Relaxed structures from a DFT study of interstitial H near the interface of amorphous HfO2 on amorphous SiO2

They can include metastable forms and reference structures, such as a clean host or a free molecule. Learned potentials proposed many of the starting structures, and made any amorphous part.

A periodic cell (HHf80O300Si70, charge +1), relaxed in HSE06:
451
Lattice="11 11 0 -11 11 0 0 0 24.3671" pbc="T T T"
O -3.99 14.689 0.012
O 7.049 14.682 0.095
Hf -2.961 18.355 0.121
Hf -2.976 7.353 0.171
Hf -7.716 10.765 0.232
Hf 3.335 10.78 0.225
Si -3.047 13.37 0.162
Si 8.011 13.373 0.194
O 0.782 19.684 0.478
O 1.183 3.275 0.561
O 0.78 8.788 0.567
O 1.193 14.271 0.561
Hf -6.684 7.604 0.892
Hf 4.325 7.613 0.901
O -4.014 12.265 0.908
O 7.055 12.258 0.941
O -1.725 13.808 1.031
O -1.677 2.806 1.083
Hf -0.425 15.628 1.127
Hf -0.403 4.643 1.16
O -4.775 8.029 1.212
O 6.247 8.006 1.19
O -9.425 11.259 1.266
O 1.669 11.281 1.272
Hf -0.205 21.301 1.273
O -2.001 8.715 1.419
Hf -0.168 10.458 1.411
O -1.96 19.711 1.383
O -2.278 5.832 1.504
Hf -3.747 10.092 1.488
Hf 7.279 10.097 1.478
O -2.29 16.826 1.465
O -7.577 9.284 1.857
O 3.488 9.312 1.867
O -7.053 11.892 1.871
O 4.006 11.919 1.868
O 9.064 11.137 1.967
O -2.016 11.158 1.968
Hf -8.805 13.105 2.08
Hf 2.242 13.115 2.066
O 0.657 5.893 2.292
O 0.642 16.855 2.28
O 3.436 6.722 2.471
O -6.825 14.385 2.513
O 4.165 14.399 2.531
O 3.446 17.708 2.471
Hf -5.367 12.96 2.696
Hf 5.664 12.973 2.703
O -5.191 10.803 2.918
O 5.861 10.817 2.93
O 0.133 12.354 2.868
O -3.641 14.017 2.943
O 0.213 20.093 2.944
O 0.21 1.526 2.976
O 0.192 9.147 2.997
O 7.398 14.017 2.988
Hf -1.732 1.886 3.099
Hf -1.775 12.892 3.091
O -1.16 4.138 3.231
Hf -3.08 4.968 3.238
Hf 1.63 7.65 3.234
O -1.196 15.116 3.194
Hf -3.113 15.97 3.198
Hf 1.639 18.611 3.23
O 7.553 9.141 3.284
O -3.47 9.167 3.32
O 1.604 3.531 3.416
Hf -1.674 8.311 3.423
O 1.482 14.431 3.407
Hf -1.654 19.282 3.413
Hf -7.302 10.458 3.497
Hf 3.744 10.48 3.498
O -5 5.523 3.633
O -5.031 16.5 3.627
Hf 3.987 5.081 3.668
Hf 4.033 16.106 3.683
O -8.455 12.02 3.93
O 2.535 12.018 3.906
Hf 0.407 5.011 4.33
O -2.654 6.694 4.338
Hf 0.382 15.971 4.314
O -2.654 17.666 4.303
O -0.081 7.123 4.406
O 2.766 8.792 4.45
O -2.825 11.614 4.361
O 8.212 11.587 4.354
O -0.075 18.097 4.406
O -8.252 8.76 4.461
O 2.2 6.017 4.605
O -5.636 12.697 4.636
O 5.34 12.71 4.623
O 2.196 16.967 4.578
Hf -4.349 10.143 4.849
Hf 6.698 10.099 4.845
Hf 1.124 2.004 4.996
Hf 1.125 12.973 5
O -1.002 2.338 5.188
O -6.339 10.191 5.212
O 4.709 10.181 5.207
O -0.995 13.335 5.154
O 3.897 3.905 5.331
O -1.709 9.109 5.323
O 3.891 14.906 5.325
O -1.71 20.076 5.306
O -3.338 4.452 5.436
O 6.163 8.18 5.444
O -3.346 15.426 5.417
O -4.852 8.209 5.459
O 4.491 6.306 5.574
O 4.495 17.311 5.566
Hf -4.437 6.265 5.684
O -10.708 11.187 5.69
O 0.289 11.175 5.703
Hf -4.447 17.231 5.676
O 1.283 3.899 5.824
O 1.281 14.878 5.813
O -0.809 5.316 6.023
O -0.815 16.292 6.008
Hf -6.874 8.388 6.139
Hf 4.133 8.382 6.124
Hf -1.796 11.346 6.075
Hf 9.209 11.373 6.087
Hf -1.16 7.315 6.22
Hf -1.152 18.296 6.22
Hf -6.539 13.215 6.346
Hf 4.458 13.222 6.344
Hf -1.902 3.64 6.574
Hf 2.772 5.171 6.592
O -8.56 12.66 6.622
O 2.437 12.656 6.616
Hf -1.914 14.627 6.564
Hf 2.755 16.164 6.579
O -3.699 10.675 6.691
O 7.317 10.671 6.687
O -2.935 17.776 7.049
O -2.939 6.804 7.067
O 0.469 8.054 7.132
O 0.47 19.059 7.13
O -2.606 12.842 7.155
O 8.378 12.859 7.158
Hf 0.834 21.101 7.231
O 2.776 9.718 7.344
Hf 0.826 10.094 7.254
O -8.219 9.717 7.355
O 3.166 18.026 7.449
O 3.183 7.03 7.464
O -6.105 11.575 7.543
O 4.896 11.578 7.526
O -5.07 13.892 7.601
O 5.924 13.903 7.593
O -1.191 10.342 7.774
O 9.823 10.339 7.767
O 3.44 3.702 7.943
O -5.914 8.759 7.902
O 5.088 8.765 7.881
O 3.435 14.703 7.938
O 0.028 3.065 8.02
O 1.271 5.533 8.029
O 0.033 14.059 8.024
O 1.262 16.524 8.016
O -5.16 5.789 8.096
O -5.152 16.773 8.082
Hf -4.22 11.994 8.232
Hf 6.774 11.991 8.226
Hf 1.848 2.261 8.507
O -2.176 4.277 8.478
Hf 1.848 13.261 8.502
O -2.173 15.267 8.475
O -10.088 11.47 8.699
O 0.902 11.48 8.708
Hf 1.687 7.434 8.789
Hf 1.684 18.428 8.784
Hf 4.033 10.346 8.934
Hf -6.969 10.354 8.949
Hf -3.195 17.043 8.949
Hf -3.198 6.047 8.956
Hf -0.157 4.655 9.233
Hf -5.871 15.018 9.247
Hf 5.132 15.021 9.235
Hf -0.159 15.643 9.236
O -1.186 17.515 9.233
O -1.201 6.514 9.271
Hf -6.084 7.384 9.34
Hf 4.913 7.377 9.313
O -7.655 12.292 9.522
O 3.345 12.282 9.503
O 0.435 8.963 9.577
O -4.891 10.46 9.595
O 6.1 10.461 9.578
O 8.443 12.122 9.644
O 0.438 19.946 9.599
O -7.802 8.496 9.667
O 3.201 8.5 9.659
Hf -0.895 10.831 9.743
Hf 10.116 10.816 9.741
O -2.56 12.137 9.654
O -4.057 7.611 9.823
O 6.942 7.62 9.78
O 3.831 5.791 9.933
O 3.814 16.798 9.938
O 5.982 13.216 10.043
O -5.016 13.218 10.064
O -4.104 4.629 10.187
O -4.1 15.631 10.188
O 1.409 3.57 10.276
O 1.407 14.557 10.299
O 1.093 6.304 10.497
O 1.088 17.27 10.476
Hf -3.008 13.918 10.591
Hf 7.994 13.911 10.572
O -1.929 9.293 10.651
O 9.083 9.28 10.661
O -1.149 3.723 10.884
Hf -0.576 7.703 10.892
O -1.14 14.706 10.896
Hf -0.584 18.67 10.882
Hf -3.938 9.369 10.989
Hf 7.065 9.361 10.968
O -6.993 14.65 11.024
O 4.005 14.648 11.007
O -0.158 0.942 11.141
O -0.171 11.924 11.171
O -5.866 8.348 11.303
O 5.134 8.345 11.274
O -7.082 10.6 11.269
O 3.902 10.592 11.266
Hf -6.79 12.681 11.408
Hf 4.211 12.674 11.379
Hf 2.619 16.087 11.434
Hf 2.62 5.09 11.45
O -2.059 17.613 11.816
Hf 0.29 2.658 11.879
O -2.004 6.677 11.921
Hf 0.298 13.635 11.907
Si -6.822 9.316 12.207
Si 4.193 9.309 12.196
O -3.651 10.873 12.209
O 7.337 10.877 12.166
O -8.615 12.899 12.365
O 2.393 12.91 12.361
O 7.863 13.424 12.429
O -3.119 13.425 12.455
O 0.363 7.965 12.576
O 0.357 18.757 12.588
O 1.063 4.398 12.944
O 7.259 8.18 12.935
O -5.544 12.57 12.928
O 5.44 12.566 12.897
O 3.506 5.912 13.025
O -3.738 8.222 13.001
O -8.11 8.726 12.978
O 2.943 8.705 13.025
Si 7.001 12.184 13.036
O 0.983 15.356 13.037
O 3.492 16.924 13.011
Si -3.984 12.19 13.062
Si -2.638 17.992 13.247
Si -2.582 7.092 13.341
O -5.804 9.738 13.435
O 5.222 9.724 13.413
O 0.32 2.019 13.78
Si -9.197 12.419 13.833
O 0.351 12.928 13.808
O -9.265 10.836 13.883
Si 1.875 12.442 13.853
O 2.006 10.874 14.02
O -3.331 16.768 14.038
Si 0.074 7.656 14.118
Si 6.191 8.653 14.12
Si 0.024 18.536 14.136
O -1.322 4.204 14.227
O -3.258 5.903 14.189
Si -4.834 8.683 14.157
O -1.528 7.849 14.319
Si -8.812 9.375 14.303
O -1.585 18.699 14.258
Si 0.273 4.603 14.392
Si 4.342 6.045 14.388
O 5.404 7.289 14.409
Si 2.329 9.363 14.384
O -1.374 15.142 14.445
Si 4.328 17.062 14.375
O -5.639 7.333 14.464
Si 0.228 15.542 14.498
O 0.446 6.186 14.625
O -3.523 11.928 14.61
O 7.432 11.919 14.57
O -5.964 15.591 14.641
O 5.099 15.647 14.587
O 0.401 17.116 14.774
O -8.207 12.998 14.946
O 2.816 13.157 14.938
O 0.909 19.623 14.919
O 0.986 8.684 14.955
Si -2.549 4.785 15.127
Si -2.676 15.803 15.164
O -3.926 9.4 15.31
O 7.09 9.363 15.257
O -7.721 9.44 15.476
O 3.4 9.314 15.592
O -3.733 3.838 15.724
Si -3.224 10.82 15.709
Si 7.646 10.842 15.726
O 3.465 17.284 15.75
O 0.743 3.934 15.784
O 3.537 6.337 15.783
O -3.815 14.814 15.801
O 0.713 14.862 15.898
Si 5.657 14.947 15.938
Si -5.443 14.882 16.003
O -1.627 10.834 16.122
O 5.023 13.486 16.239
O 9.177 10.926 16.264
O -6.075 13.413 16.312
O -1.803 5.43 16.404
Si -7.634 12.966 16.448
Si 3.498 13.002 16.386
O -2.127 16.702 16.397
O 0.267 1.495 16.812
O 0.435 12.372 16.853
Si -7.571 9.971 16.977
O 6.75 11.224 17.008
O 3.283 11.525 16.96
Si 0.871 2.998 17.087
Si 3.404 9.937 17.075
O -7.926 11.527 17.1
Si 1.006 13.9 17.134
Si 4.294 6.228 17.218
O -3.815 11.273 17.173
O 5.108 15.844 17.193
Si 4.17 17.173 17.209
O -6.009 9.944 17.272
Si -0.823 11.515 17.335
O -5.988 15.763 17.264
O 2.469 2.953 17.364
O 5.568 7.212 17.402
Si 9.995 11.696 17.436
O 2.592 13.907 17.396
O -5.805 7.38 17.556
O 4.786 9.662 17.799
H -2.775 12.611 17.923
Si -2.101 5.719 17.953
O -8.406 9.039 17.975
O 2.33 9.183 18.019
Si -2.045 16.787 17.99
O -3.461 6.522 18.051
Si -4.755 10.341 18.123
O -1.816 12.789 18.059
Si 6.179 10.318 18.19
O 9.131 12.831 18.236
O 0.12 3.521 18.433
O 3.232 6.642 18.361
O 3.043 17.382 18.355
O -0.903 6.601 18.542
O 7.093 9.029 18.543
O 0.252 14.287 18.533
O -0.687 17.496 18.47
Si -4.586 7.47 18.608
O -4.018 8.987 18.584
O -0.589 10.594 18.615
O 10.407 10.618 18.573
O -2.192 15.279 18.58
Si 6.511 7.524 18.676
O -3.247 17.545 18.67
O -2.327 4.358 18.777
Si 2.674 18.826 19.041
Si -1.335 3.129 19.057
Si 2.59 7.963 19.07
Si -1.243 14.121 19.061
O -5.082 11.221 19.42
O 5.996 11.245 19.476
O 1.191 7.561 19.687
O 1.258 18.662 19.73
Si -0.346 7.233 19.903
Si -0.272 18.239 19.851
O -5.008 7.035 20.11
O 5.786 7.229 20.082
Si -1.116 10.217 20.125
Si 9.921 10.209 20.066
O -7.257 8.295 20.175
O -1.101 19.597 20.152
O 3.533 8.471 20.299
O -1.115 8.624 20.257
O -2.612 10.795 20.297
O 8.447 10.764 20.406
Si -4.048 11.459 20.629
O -1.41 13.797 20.619
O -1.34 2.89 20.671
Si 7.037 11.494 20.666
O -3.86 13.05 20.729
O 7.209 13.079 20.804
O -0.531 6.187 21.122
Si -6.213 7.478 21.106
Si 4.631 7.617 21.134
O -0.499 17.175 21.06
O -0.06 21.885 21.13
O -0.16 10.946 21.198
Si -2.65 2.856 21.636
Si -2.731 13.808 21.599
O 3.869 6.309 21.701
O 3.97 17.219 21.69
O -3.245 15.289 21.926
O -3.215 4.316 22.012
O -4.687 10.886 21.965
O 6.348 10.932 22
O -5.57 8.428 22.264
O 5.358 8.499 22.301
O 0.987 1.869 22.583
O 0.994 7.563 22.63
Si -10.563 11.328 22.592
O 0.983 12.895 22.579
O -5.827 15.257 22.616
Si -0.332 17.585 22.629
O 1.04 18.507 22.558
Si -0.356 6.613 22.68
Si 0.415 11.363 22.653
O 5.197 15.186 22.715
O 2.577 4.118 22.784
O 2.586 15.113 22.771
Si 3.846 5.162 22.861
O -9.261 10.284 22.924
O 1.711 10.313 22.937
Si 3.88 16.116 22.886
Si -4.881 9.693 23.01
Si 6.137 9.729 23.017
O -2.532 13.016 23.003
O 8.55 13.059 23.049
O -1.617 7.459 23.15
Si -4.336 15.634 23.096
O -1.576 18.449 23.114
Si -4.316 4.613 23.173
Si 1.951 2.806 23.513
Si 1.962 13.812 23.512
O -4.197 17.158 23.502
Si 1.603 19.672 23.486
O -4.237 6.141 23.59
Si 1.566 8.727 23.558
O -0.223 5.375 23.718
O -0.224 16.343 23.671
O -7.817 8.613 23.829
O -3.512 9.347 23.794
O 7.509 9.338 23.779
O 10.433 11.001 23.78
O 3.161 8.649 23.864
O -0.552 11.087 23.879
O -7.93 12.797 24.11
O 3.093 12.811 24.097
O -5.773 10.272 24.24
O 3.933 5.936 24.266
O 5.289 10.298 24.289
O 3.913 16.922 24.274

A periodic cell (HHf80O300Si70, net moment 1 μB), relaxed in HSE06:
451
Lattice="11 11 0 -11 11 0 0 0 24.3671" pbc="T T T"
Hf -2.965 7.35 0.139
O -3.98 14.684 0.055
O 7.027 14.688 0.073
Hf -7.649 10.781 0.221
Hf 3.273 10.765 0.237
Si -3.006 13.386 0.178
Si 7.977 13.37 0.185
Hf -2.979 18.363 0.158
O 0.76 8.69 0.46
O 1.204 3.277 0.56
O 1.178 14.284 0.566
O 0.844 19.78 0.625
Hf -6.662 7.606 0.905
Hf 4.313 7.612 0.887
O -3.954 12.269 0.937
O 7.006 12.261 0.926
O -1.707 2.804 1.071
Hf -0.411 4.621 1.141
O -1.697 13.823 1.072
O -4.746 8.026 1.206
O 6.22 8.018 1.216
Hf -0.416 15.649 1.153
Hf -0.216 10.301 1.26
O -9.307 11.29 1.292
O 1.564 11.262 1.267
O -1.959 8.721 1.384
O -1.999 19.709 1.418
Hf -0.145 21.47 1.434
O -2.281 5.834 1.484
Hf -3.722 10.1 1.473
Hf 7.256 10.091 1.49
O -2.288 16.837 1.508
O -7.482 9.32 1.858
O 3.4 9.281 1.868
O -6.973 11.924 1.863
O 3.942 11.889 1.878
O -1.939 11.15 1.958
O 8.995 11.147 1.982
Hf -8.727 13.133 2.056
Hf 2.193 13.108 2.08
O 0.65 5.86 2.285
O 0.651 16.895 2.288
O 3.449 6.708 2.469
O -6.833 14.402 2.531
O 4.178 14.385 2.51
O 3.435 17.725 2.473
Hf -5.329 12.977 2.706
Hf 5.635 12.956 2.696
O 0.133 1.339 2.888
O 0.213 9.096 2.936
O -5.134 10.821 2.929
O 5.808 10.798 2.924
O 0.206 12.542 2.976
O -3.602 14.029 2.986
O 7.36 14.012 2.965
O 0.184 20.155 3.018
Hf -1.777 1.883 3.103
Hf -1.738 12.895 3.092
O -1.195 4.121 3.213
Hf -3.111 4.965 3.204
Hf 1.643 7.618 3.227
O -1.162 15.14 3.229
Hf -3.08 15.981 3.246
Hf 1.62 18.653 3.219
O -3.441 9.15 3.284
O 7.522 9.152 3.317
O 1.479 3.437 3.394
Hf -1.653 8.284 3.409
O 1.613 14.537 3.417
Hf -1.678 19.307 3.42
Hf -7.254 10.484 3.491
Hf 3.699 10.46 3.501
O -5.033 5.502 3.624
Hf 4.034 5.112 3.688
Hf 3.982 16.079 3.666
O -5 16.52 3.651
O -8.448 12.033 3.901
O 2.536 12.016 3.931
Hf 0.385 4.978 4.315
O -2.658 6.671 4.308
O -2.79 11.596 4.348
Hf 0.406 16.013 4.326
O -0.077 7.101 4.402
O -8.237 8.795 4.436
O 8.165 11.602 4.365
O -2.648 17.692 4.351
O -0.081 18.122 4.402
O 2.744 8.76 4.467
O 2.197 5.971 4.58
O -5.651 12.711 4.627
O 5.346 12.696 4.631
O 2.197 17.018 4.602
Hf -4.304 10.104 4.84
Hf 6.652 10.122 4.853
Hf 1.122 1.968 4.983
Hf 1.118 13.003 4.995
O -1.001 2.322 5.154
O -6.295 10.184 5.202
O 4.664 10.181 5.214
O -1.005 13.341 5.191
O 3.885 3.9 5.322
O -1.71 9.082 5.3
O 3.894 14.908 5.332
O -1.72 20.107 5.322
O -3.348 4.431 5.418
O -4.841 8.185 5.438
O 6.143 8.191 5.465
O -3.335 15.45 5.45
O 4.486 6.301 5.573
O 4.489 17.31 5.571
Hf -4.451 6.236 5.667
O -10.713 11.169 5.691
O 0.288 11.187 5.696
Hf -4.444 17.247 5.715
O 1.277 3.874 5.805
O 1.278 14.898 5.822
O -0.818 5.294 6.007
O -0.807 16.316 6.022
Hf -6.871 8.384 6.12
Hf 4.117 8.38 6.137
Hf 9.2 11.338 6.075
Hf -1.795 11.377 6.083
Hf -1.163 7.296 6.211
Hf -1.163 18.314 6.219
Hf -6.55 13.215 6.341
Hf 4.453 13.214 6.344
Hf -1.914 3.619 6.559
Hf 2.75 5.158 6.58
O -8.571 12.65 6.608
O 2.433 12.662 6.623
Hf -1.894 14.64 6.585
Hf 2.765 16.17 6.59
O -3.689 10.677 6.681
O 7.298 10.661 6.695
O -2.946 6.784 7.048
O 0.457 8.05 7.125
O 8.382 12.837 7.147
O -2.934 17.803 7.075
O 0.47 19.053 7.13
Hf 0.818 10.092 7.239
O -2.625 12.861 7.159
Hf 0.832 21.092 7.238
O -8.218 9.72 7.335
O 2.766 9.71 7.355
O 3.159 7.02 7.45
O -6.105 11.573 7.526
O 4.885 11.571 7.536
O 3.168 18.032 7.453
O -5.085 13.898 7.589
O 5.922 13.891 7.595
O -1.193 10.342 7.764
O 9.813 10.327 7.766
O 3.427 3.696 7.931
O -5.914 8.754 7.882
O 5.075 8.755 7.896
O 3.434 14.699 7.944
O 0.018 3.056 8.006
O 1.252 5.523 8.017
O 0.024 14.067 8.023
O 1.27 16.521 8.031
O -5.168 5.773 8.088
O -5.149 16.782 8.07
Hf -4.229 11.995 8.227
Hf 6.769 11.985 8.227
Hf 1.837 2.255 8.498
O -2.184 4.268 8.459
Hf 1.841 13.258 8.507
O -2.178 15.267 8.496
O -10.101 11.47 8.697
O 0.895 11.475 8.697
Hf 1.675 7.426 8.784
Hf 1.68 18.424 8.789
Hf -3.206 6.038 8.941
Hf -6.966 10.345 8.934
Hf 4.024 10.343 8.946
Hf -3.195 17.047 8.964
Hf -0.171 4.641 9.225
Hf -5.876 15.017 9.235
Hf 5.123 15.013 9.243
O -1.207 6.504 9.26
Hf -6.091 7.374 9.322
Hf 4.907 7.374 9.333
Hf -0.157 15.646 9.25
O -1.191 17.51 9.254
O -7.661 12.28 9.497
O 3.334 12.278 9.514
O 0.429 8.953 9.575
O -4.896 10.455 9.578
O 6.092 10.455 9.587
O -2.561 12.132 9.643
O 8.433 12.12 9.642
O 0.433 19.947 9.591
O -7.805 8.496 9.653
O 3.19 8.487 9.663
Hf -0.9 10.824 9.739
Hf 10.1 10.811 9.736
O -4.062 7.606 9.798
O 6.934 7.612 9.803
O 3.822 5.783 9.926
O 3.814 16.791 9.938
O -5.02 13.215 10.039
O 5.973 13.211 10.05
O -4.105 4.624 10.182
O -4.116 15.632 10.186
O 1.396 3.553 10.266
O 1.403 14.554 10.296
O 1.086 6.287 10.489
O 1.085 17.276 10.489
O -1.932 9.282 10.645
Hf -3.008 13.919 10.575
Hf 7.979 13.904 10.582
O 9.07 9.276 10.655
O -1.157 3.705 10.875
Hf -0.583 7.689 10.889
O -1.145 14.71 10.9
Hf -0.583 18.679 10.893
Hf -3.942 9.359 10.981
Hf 7.057 9.36 10.984
O -7.003 14.639 11.003
O 4 14.643 11.018
O -0.17 0.921 11.142
O -0.17 11.93 11.15
O -5.871 8.339 11.281
O 5.125 8.339 11.286
O -7.092 10.589 11.251
O 3.892 10.584 11.271
Hf 2.609 5.074 11.445
Hf -6.799 12.67 11.385
Hf 4.195 12.669 11.397
Hf 2.612 16.082 11.449
Hf 0.281 2.636 11.878
O -2.014 6.657 11.902
Hf 0.29 13.635 11.912
O -2.038 17.628 11.857
Si -6.818 9.309 12.193
Si 4.184 9.304 12.209
O -3.658 10.881 12.169
O 7.344 10.884 12.165
O -8.624 12.893 12.337
O 2.379 12.894 12.366
O -3.133 13.427 12.431
O 7.855 13.427 12.441
O 0.358 7.933 12.574
O 0.362 18.83 12.584
O -5.555 12.566 12.894
O 5.439 12.557 12.904
O 1.045 4.368 12.951
O 3.497 5.89 13.018
O -3.738 8.211 12.976
O 7.269 8.196 12.953
O -8.091 8.717 12.987
O 2.941 8.696 13.038
Si -3.994 12.187 13.043
Si 7.001 12.181 13.048
O 1.011 15.366 13.012
O 3.498 16.928 13.005
Si -2.594 7.071 13.323
Si -2.614 18.023 13.287
O -5.791 9.737 13.407
O 5.224 9.73 13.412
O 0.324 1.964 13.768
Si -9.167 12.437 13.829
O 0.334 12.937 13.799
Si 1.848 12.423 13.86
O 1.937 10.848 13.99
O -9.109 10.861 13.955
Si 0.064 7.628 14.119
Si -4.824 8.686 14.147
Si 6.183 8.655 14.128
O -3.306 16.817 14.1
Si 0.048 18.584 14.135
O -1.339 4.176 14.236
O -3.273 5.875 14.16
O -1.538 7.816 14.305
Si -8.74 9.367 14.338
O -1.559 18.753 14.28
Si 0.255 4.578 14.401
Si 4.343 6.032 14.378
O -5.63 7.331 14.441
O 5.386 7.292 14.383
Si 2.303 9.356 14.389
O -1.35 15.178 14.394
Si 4.332 17.066 14.372
Si 0.252 15.568 14.48
O 0.435 6.158 14.628
O -3.554 11.925 14.577
O 7.445 11.907 14.576
O -5.942 15.593 14.628
O 5.086 15.643 14.588
O 0.433 17.148 14.725
O -8.206 13.126 14.904
O 2.816 13.104 14.933
O 0.938 19.663 14.923
O 0.98 8.646 14.958
Si -2.573 4.771 15.123
Si -2.634 15.805 15.18
O -3.921 9.402 15.283
O 7.07 9.362 15.276
O -7.651 9.347 15.521
O 3.377 9.347 15.593
O -3.758 3.829 15.727
Si 7.634 10.839 15.747
Si -3.267 10.855 15.728
O 3.467 17.295 15.741
O 0.715 3.908 15.796
O 3.542 6.326 15.774
O -3.79 14.819 15.776
O 0.743 14.886 15.861
Si 5.629 14.94 15.946
Si -5.41 14.88 15.99
O -1.699 10.921 16.173
O 4.993 13.482 16.245
O 9.159 10.904 16.307
O -6.072 13.423 16.289
O -1.837 5.434 16.394
Si -7.629 12.99 16.402
Si 3.463 13.002 16.404
O -2.039 16.644 16.427
O 0.257 1.473 16.83
O 0.398 12.415 16.856
Si -7.622 9.955 17.01
O 6.722 11.244 17.009
O -7.957 11.519 16.956
O 3.26 11.532 17.006
Si 0.869 2.973 17.099
Si 3.378 9.943 17.09
O -4.007 11.261 17.095
Si 0.965 13.933 17.141
Si 4.318 6.224 17.203
O -5.956 15.767 17.248
O 5.083 15.843 17.197
Si 4.168 17.192 17.204
O 2.468 2.932 17.365
O 5.578 7.226 17.372
Si -0.922 11.639 17.413
O 2.567 13.931 17.381
O -5.777 7.374 17.521
O -6.145 9.898 17.548
Si 9.983 11.687 17.468
O 4.77 9.661 17.798
Si -2.105 5.725 17.949
O -8.551 9.066 17.977
O 2.324 9.152 18.022
Si -2.011 16.753 18.028
O -3.456 6.527 18.088
Si 6.156 10.328 18.189
Si -4.781 10.366 18.167
O -1.768 12.781 18.219
O 9.113 12.835 18.238
O 3.04 17.434 18.341
O 0.126 3.499 18.448
O 3.263 6.622 18.355
O -0.889 6.596 18.514
O 7.09 9.052 18.525
O 0.249 14.418 18.514
O -0.671 17.51 18.508
Si -4.585 7.499 18.602
Si 6.529 7.535 18.642
O -4.005 9.007 18.58
O -0.593 10.533 18.553
O 10.402 10.643 18.635
O -3.221 17.581 18.614
O -2.197 15.297 18.675
O -2.317 4.362 18.774
Si 2.639 18.859 19.044
Si -1.339 3.127 19.059
Si 2.601 7.932 19.064
Si -1.247 14.073 19.053
O 5.973 11.239 19.487
O -5.022 11.255 19.472
O 1.217 7.485 19.679
O 1.265 18.652 19.804
Si -0.334 7.217 19.883
Si -0.272 18.242 19.889
O -5.037 7.062 20.098
O 5.807 7.236 20.052
Si -1.075 10.211 20.069
Si 9.904 10.213 20.12
O -7.272 8.34 20.156
O -1.102 19.603 20.188
O 3.537 8.45 20.296
O -1.064 8.613 20.26
O -2.557 10.767 20.368
O 8.419 10.756 20.437
H -7.575 12.861 20.398
Si -3.963 11.498 20.649
O -1.35 2.877 20.672
Si 7.01 11.492 20.68
O -1.328 13.872 20.67
O -3.787 13.082 20.788
O 7.19 13.078 20.8
O -0.55 6.154 21.091
Si -6.234 7.521 21.092
Si 4.657 7.606 21.113
O -0.068 10.945 21.109
O -0.495 17.202 21.116
O -0.108 21.879 21.221
Si -2.664 2.847 21.63
Si -2.646 13.856 21.62
O 3.915 6.29 21.688
O 3.947 17.267 21.699
O -3.215 4.313 21.999
O -4.628 10.932 21.991
O 6.316 10.948 22.019
O -3.208 15.321 21.986
O -5.574 8.474 22.246
O 5.372 8.491 22.285
O 1.025 7.51 22.548
O 1.001 1.878 22.595
Si -0.342 6.578 22.644
Si 0.431 11.347 22.583
O 0.989 12.884 22.587
O -5.809 15.24 22.65
Si -10.566 11.343 22.661
O 5.188 15.214 22.678
Si -0.352 17.619 22.676
O 1.006 18.556 22.675
O 2.588 4.125 22.77
O 2.586 15.118 22.788
Si 3.868 5.156 22.857
O 1.725 10.293 22.91
Si 3.871 16.141 22.877
Si -4.842 9.716 22.992
Si 6.105 9.733 23.024
O -9.257 10.306 22.98
O 8.525 13.047 23.044
O -2.456 13.065 23.039
Si -4.324 4.621 23.148
O -1.583 7.441 23.141
Si -4.321 15.63 23.133
O -1.61 18.471 23.146
Si 1.973 2.817 23.508
Si 1.587 8.681 23.471
Si 1.951 13.815 23.52
O -4.229 6.151 23.561
O -4.223 17.152 23.566
Si 1.595 19.714 23.592
O -0.214 5.348 23.696
O -0.242 16.373 23.712
O 3.163 8.627 23.836
O -3.48 9.335 23.781
O 7.473 9.349 23.802
O -0.573 11.014 23.77
O -7.804 8.633 23.861
O 10.476 11.066 23.899
O -7.893 12.828 24.113
O 3.062 12.803 24.128
O 3.921 5.935 24.262
O -5.706 10.29 24.252
O 5.224 10.28 24.284
O 3.927 16.93 24.276
